Relaxed point defects in LuZnGe2 (P4/mmm)

Each is one defect in a periodic cell, named by the atoms that it adds and removes. Nearby atoms may have rearranged, and its site needn't be the most stable one. Unless it was free, the lattice is the bulk crystal's, which may come from another functional.

One Lu vacancy (Ge24Lu11Zn12), relaxed in r2SCAN:
47
Lattice="4.2742 -4.2742 -7.9609 -8.5483 4.2742 -3.9804 4.2742 8.5483 3.9804" pbc="T T T"
Ge -2.237 -0.015 -10.024
Ge -4.25 2.031 -10.038
Zn 2.313 -2.312 -7.964
Lu 0.022 -0.031 -7.954
Lu -0.005 4.275 -7.966
Zn -2.135 2.14 -7.94
Ge -0.008 6.522 -6.055
Ge -2.036 8.532 -6.058
Ge -2.137 0 -5.971
Ge 2.163 -0.015 -5.964
Ge 0.023 2.141 -5.961
Ge -4.282 2.17 -5.985
Ge 4.281 2.16 -5.986
Ge -2.126 4.313 -5.968
Ge 2.124 4.301 -5.983
Zn 2.137 -2.137 -3.98
Lu 0.001 -0.009 -4.014
Lu 4.296 0.028 -3.984
Zn -2.133 2.142 -4.001
Zn 2.139 2.137 -4.019
Zn 6.563 2.301 -3.985
Lu -4.271 4.272 -3.975
Lu 0 4.274 -3.98
Lu 4.271 4.277 -3.986
Zn -6.563 6.247 -3.976
Zn 2.133 6.407 -3.96
Lu -4.296 8.521 -3.977
Zn -2.139 6.411 -3.942
Lu -0.001 8.558 -3.947
Ge -4.274 2.137 -1.99
Ge 4.274 2.137 -1.99
Ge -2.124 4.247 -1.978
Ge 2.126 4.235 -1.993
Ge -4.281 6.389 -1.974
Ge -0.023 6.408 -2
Ge 4.282 6.378 -1.976
Ge -2.163 8.563 -1.997
Ge 2.036 0.016 -1.903
Ge 0.008 2.026 -1.905
Lu 0.005 4.273 0.005
Zn -2.137 6.411 0
Zn 2.135 6.409 -0.021
Lu -0.022 8.579 -0.007
Zn -2.313 10.86 0.003
Ge 2.137 4.274 1.99
Ge 4.25 6.517 2.077
Ge 2.237 8.564 2.064

One Zn vacancy (Ge24Lu12Zn11), relaxed in r2SCAN:
47
Lattice="4.2742 -4.2742 -7.9609 -8.5483 4.2742 -3.9804 4.2742 8.5483 3.9804" pbc="T T T"
Ge -2.144 0.061 -9.94
Ge -4.221 2.136 -9.937
Ge -2.135 4.225 -9.938
Zn 2.145 -2.135 -7.975
Zn -2.14 6.403 -7.957
Lu 0.005 -0.008 -7.946
Zn -2.141 2.135 -7.914
Lu -0.002 4.282 -7.943
Ge -2.14 0.008 -5.965
Ge 2.157 -0.011 -5.986
Ge 0 2.137 -5.971
Ge 4.316 2.118 -5.985
Ge -4.316 2.156 -5.956
Ge -2.157 4.285 -5.955
Ge 2.14 4.266 -5.976
Ge 0.028 6.433 -5.969
Ge 4.233 6.427 -5.972
Zn 2.14 -2.129 -3.984
Lu 0.002 -0.007 -3.999
Lu 4.274 0 -3.98
Zn 2.141 2.14 -4.027
Lu -4.301 4.305 -3.969
Lu -0.005 4.282 -3.995
Lu 4.288 4.276 -4.005
Zn -2.145 6.409 -3.967
Zn 2.137 6.411 -3.98
Lu -4.289 8.527 -3.981
Lu -0.014 8.546 -3.956
Zn -2.135 2.143 -3.944
Ge 2.135 0.049 -2.004
Ge 0.051 2.131 -2.006
Ge 4.221 2.138 -2.004
Ge 2.144 4.213 -2.001
Ge -2.137 4.274 -1.99
Ge 6.411 4.274 -1.99
Ge -4.325 6.418 -1.975
Ge 0.041 6.396 -1.989
Ge 4.247 6.389 -1.992
Ge -2.155 8.537 -1.984
Lu 0.014 0.022 0
Lu 0.027 4.244 -0.012
Zn -2.139 6.405 -0.037
Zn 2.139 6.398 -0.003
Lu 0 8.548 0
Zn -2.139 10.699 0.003
Ge 4.274 6.411 1.99
Ge 2.155 8.56 1.984

One Ge vacancy (Ge23Lu12Zn12), relaxed in r2SCAN:
47
Lattice="4.2742 -4.2742 -7.9609 -8.5483 4.2742 -3.9804 4.2742 8.5483 3.9804" pbc="T T T"
Ge -2.171 0.213 -9.955
Ge -2.178 4.066 -9.949
Lu 0 0 -7.961
Zn -6.356 2.146 -7.977
Zn -2.196 2.136 -7.982
Lu 0 4.28 -7.974
Lu -0.004 8.47 -7.956
Zn 2.196 -2.136 -7.939
Zn 2.126 2.136 -7.932
Ge -4.272 2.131 -6.088
Ge 2.171 -0.213 -5.967
Ge -2.135 0 -5.978
Ge -0.039 2.136 -5.959
Ge 4.268 2.161 -5.967
Ge -2.12 4.271 -5.977
Ge 2.137 4.274 -5.971
Ge 0.007 6.387 -5.974
Lu -0.005 0.014 -3.965
Lu 4.278 0.078 -3.986
Zn -2.137 2.137 -3.98
Zn 2.115 2.13 -4.024
Zn 6.411 2.137 -3.98
Lu -4.269 4.26 -3.996
Lu -0.006 4.269 -3.96
Lu 4.274 4.268 -3.968
Zn -2.152 6.411 -3.992
Zn 2.148 6.412 -4.01
Lu 0 8.474 -3.994
Ge 2.137 0 -1.99
Ge -4.235 2.138 -2.002
Ge 4.238 2.15 -1.962
Ge 2.131 4.226 -1.981
Ge -2.139 4.274 -1.983
Ge 6.453 4.483 -1.992
Ge -4.269 6.401 -1.986
Ge 0 6.411 -1.99
Ge 4.269 6.421 -1.995
Ge -2.131 8.596 -2
Ge -4.238 10.672 -2.018
Ge -0.002 2.143 -1.873
Zn 2.082 2.128 0.016
Lu 0 4.348 0.014
Lu 4.274 4.274 0
Zn 2.152 6.411 0.011
Lu 0.006 8.553 -0.02
Zn -2.115 10.692 0.044
Ge 2.12 8.551 1.996
